Relaxed structures: P-3m1 MgBr2(0001) on Fm-3m BaS(100)

5 cells of MgBr2(0001) on 3 of BaS(100), with [1-100] along [001]; the film is strained by +0.2% and −3.5% in the plane and +1.2% along its normal. The learned potential PET-MAD placed the film on the substrate, for up to three pairs of terminations. DFT then relaxed up to 6 Å on each side of the interface, with the rest of the substrate held and the rest of the film rigid, and the same atoms of each slab alone.

The interface (18 Ba, 30 Br, 15 Mg and 18 S atoms), relaxed in r2SCAN+rVV10:
81
Lattice="4.517 4.517 0 -9.034 4.517 0 0 0 48" pbc="T T F"
S 0.002 0.002 6.533
Ba -2.255 2.259 6.527
S -4.515 4.519 6.533
S 0.002 4.519 6.533
Ba -6.772 6.776 6.527
Ba -2.255 6.776 6.527
Ba 0.004 0.004 9.668
S -2.257 2.264 9.659
S 2.26 2.264 9.659
Ba -4.513 4.521 9.668
Ba 0.004 4.521 9.668
S -2.257 6.781 9.659
S 0 0 12.876
Ba -2.259 2.258 12.876
Ba 2.259 2.259 12.876
S -4.517 4.517 12.876
S 0 4.517 12.876
Ba -2.259 6.775 12.876
Ba 0 0 16.07
S -2.259 2.258 16.07
S 2.259 2.259 16.07
Ba -4.517 4.517 16.07
Ba 0 4.517 16.07
S -2.259 6.775 16.07
S 0.001 0.001 19.283
Ba -2.256 2.261 19.274
Ba 2.26 2.26 19.273
S -4.514 4.52 19.285
S 0.003 4.52 19.285
Ba -2.256 6.778 19.274
Ba 0.004 0.006 22.421
S -2.25 2.268 22.399
S 2.254 2.254 22.399
Ba -4.514 4.521 22.425
Ba 0.003 4.52 22.425
S -2.253 6.782 22.4
Br -0.098 2.402 25.824
Br -6.419 4.217 25.824
Br -2.819 5.091 25.841
Br 0.783 6.001 25.848
Br -5.502 7.837 25.834
Mg -7.032 6.31 27.341
Mg -1.61 0.89 27.36
Mg -4.33 3.598 27.379
Mg -0.712 4.493 27.382
Mg -3.416 7.213 27.353
Br -2.226 2.977 28.891
Br 1.399 3.884 28.881
Br -8.538 4.801 28.876
Br -4.936 5.707 28.879
Br -1.331 6.601 28.889
Br -0.155 2.344 32.159
Br -6.479 4.151 32.159
Br -2.865 5.054 32.159
Br 0.748 5.957 32.159
Br -5.576 7.764 32.159
Mg -1.667 0.833 33.679
Mg -4.377 3.544 33.679
Mg -0.763 4.447 33.679
Mg -7.087 6.254 33.679
Mg -3.473 7.157 33.679
Br -2.275 2.934 35.197
Br 1.339 3.838 35.197
Br -8.598 4.741 35.197
Br -4.985 5.645 35.197
Br -1.371 6.548 35.197
Br -0.182 2.31 38.507
Br -6.506 4.117 38.507
Br -2.892 5.02 38.507
Br 0.721 5.924 38.507
Br -5.603 7.73 38.507
Mg -4.408 3.508 40.028
Mg -0.794 4.412 40.028
Mg 2.819 5.315 40.028
Mg -7.118 6.219 40.028
Mg -3.504 7.122 40.028
Br -2.306 2.897 41.555
Br 1.308 3.8 41.555
Br -8.63 4.704 41.555
Br -5.016 5.607 41.555
Br -1.403 6.511 41.555

The strained slab of P-3m1 MgBr2(0001) alone (30 Br and 15 Mg atoms), relaxed in r2SCAN+rVV10:
45
Lattice="4.517 4.517 0 -9.034 4.517 0 0 0 28.8" pbc="T T F"
Br -0.134 2.362 6.528
Br -6.458 4.169 6.528
Br -2.844 5.072 6.528
Br 0.769 5.976 6.528
Br -5.554 7.782 6.528
Mg -1.649 0.849 8.056
Mg -4.359 3.56 8.056
Mg -0.745 4.463 8.056
Mg -7.069 6.27 8.056
Mg -3.455 7.173 8.056
Br -2.257 2.947 9.575
Br 1.357 3.85 9.575
Br -8.581 4.754 9.575
Br -4.967 5.657 9.575
Br -1.353 6.561 9.575
Br -0.163 2.329 12.876
Br -6.487 4.136 12.876
Br -2.873 5.039 12.876
Br 0.74 5.943 12.876
Br -5.584 7.749 12.876
Mg -4.385 3.529 14.396
Mg -0.771 4.432 14.396
Mg 2.842 5.336 14.396
Mg -7.095 6.239 14.396
Mg -3.482 7.143 14.396
Br -2.283 2.92 15.914
Br 1.331 3.823 15.914
Br -8.607 4.727 15.914
Br -4.993 5.63 15.914
Br -1.38 6.533 15.914
Br -0.19 2.295 19.224
Br -6.514 4.102 19.224
Br -2.901 5.005 19.224
Br 0.713 5.909 19.224
Br -5.611 7.716 19.224
Mg -4.416 3.494 20.745
Mg -0.802 4.397 20.745
Mg 2.811 5.301 20.745
Mg -7.126 6.204 20.745
Mg -3.513 7.107 20.745
Br -2.314 2.882 22.272
Br 1.299 3.786 22.272
Br -8.638 4.689 22.272
Br -5.024 5.593 22.272
Br -1.411 6.496 22.272
